Relaxed structures: Au(001) on BaF2(111) (fluorite structure)

The metal film is strained to fit the substrate, and the learned potential PET-MAD placed it. DFT then relaxed the substrate's upper half and the film's two nearest planes, with the rest of the film rigid.

The substrate's slab alone (18 Ba and 36 F atoms), relaxed in r2SCAN+rVV10:
54
Lattice="-4.3568 7.5463 0 -10.8921 -3.7731 0 0 0 28.7574" pbc="T T F"
F -10.886 -1.258 5.5
F -6.53 -1.258 5.5
F -13.065 2.515 5.5
F -8.708 2.515 5.5
F -4.351 2.515 5.5
F -6.53 6.288 5.5
Ba -8.712 -2.516 6.322
Ba -10.89 1.257 6.322
Ba -6.533 1.257 6.322
Ba -2.176 1.257 6.322
Ba -8.712 5.03 6.322
Ba -4.355 5.03 6.322
F -13.065 0 7.232
F -8.708 0 7.232
F -4.351 0 7.232
F -15.243 3.773 7.232
F -10.886 3.773 7.232
F -6.529 3.773 7.232
F -8.712 -2.515 8.972
F -10.89 1.259 8.972
F -6.534 1.259 8.972
F -2.177 1.259 8.972
F -8.712 5.032 8.972
F -4.355 5.032 8.972
Ba -8.714 0 9.886
Ba -4.357 0 9.886
Ba 0 0 9.886
Ba -10.892 3.773 9.886
Ba -6.535 3.773 9.886
Ba -2.178 3.773 9.886
F -10.888 -1.257 10.798
F -6.531 -1.257 10.798
F -13.067 2.516 10.798
F -8.71 2.516 10.798
F -4.353 2.516 10.798
F -6.531 6.289 10.798
F -13.065 -0.002 12.54
F -8.708 -0.002 12.54
F -4.351 -0.002 12.54
F -15.243 3.771 12.54
F -10.887 3.771 12.54
F -6.53 3.771 12.54
Ba -10.889 -1.26 13.449
Ba -6.532 -1.26 13.449
Ba -13.068 2.513 13.449
Ba -8.711 2.513 13.449
Ba -4.354 2.513 13.449
Ba -6.532 6.286 13.449
F -8.709 -2.518 14.268
F -10.887 1.255 14.268
F -6.53 1.255 14.268
F -2.173 1.255 14.268
F -8.709 5.028 14.268
F -4.352 5.028 14.268

The strained film alone (48 Au atoms), relaxed in r2SCAN+rVV10:
48
Lattice="-4.3568 7.5463 0 -10.8921 -3.7731 0 0 0 28.7574" pbc="T T F"
Au -8.604 -2.408 16.521
Au -6.243 -0.836 16.521
Au -10.056 0.107 16.521
Au -3.884 0.736 16.521
Au -7.696 1.68 16.521
Au -1.524 2.308 16.521
Au -11.508 2.623 16.521
Au -5.336 3.252 16.521
Au -9.148 4.195 16.521
Au -2.976 4.824 16.521
Au -6.788 5.767 16.521
Au -4.428 7.339 16.521
Au -10.508 -1.936 18.59
Au -4.336 -1.307 18.59
Au -8.148 -0.364 18.59
Au -1.976 0.265 18.59
Au -11.961 0.579 18.59
Au -5.788 1.208 18.59
Au -9.601 2.152 18.59
Au -3.428 2.78 18.59
Au -13.413 3.095 18.59
Au -7.241 3.724 18.59
Au -11.053 4.667 18.59
Au -4.881 5.296 18.59
Au -8.597 -2.404 20.663
Au -6.237 -0.831 20.663
Au -10.049 0.112 20.663
Au -3.877 0.741 20.663
Au -7.69 1.684 20.663
Au -1.517 2.313 20.663
Au -11.502 2.627 20.663
Au -5.33 3.256 20.663
Au -9.142 4.199 20.663
Au -2.97 4.828 20.663
Au -6.782 5.772 20.663
Au -4.422 7.344 20.663
Au -10.503 -1.932 22.713
Au -4.331 -1.303 22.713
Au -8.143 -0.36 22.713
Au -1.971 0.269 22.713
Au -11.956 0.583 22.713
Au -5.783 1.212 22.713
Au -9.596 2.156 22.713
Au -3.423 2.784 22.713
Au -13.408 3.099 22.713
Au -7.236 3.728 22.713
Au -11.048 4.671 22.713
Au -4.876 5.3 22.713
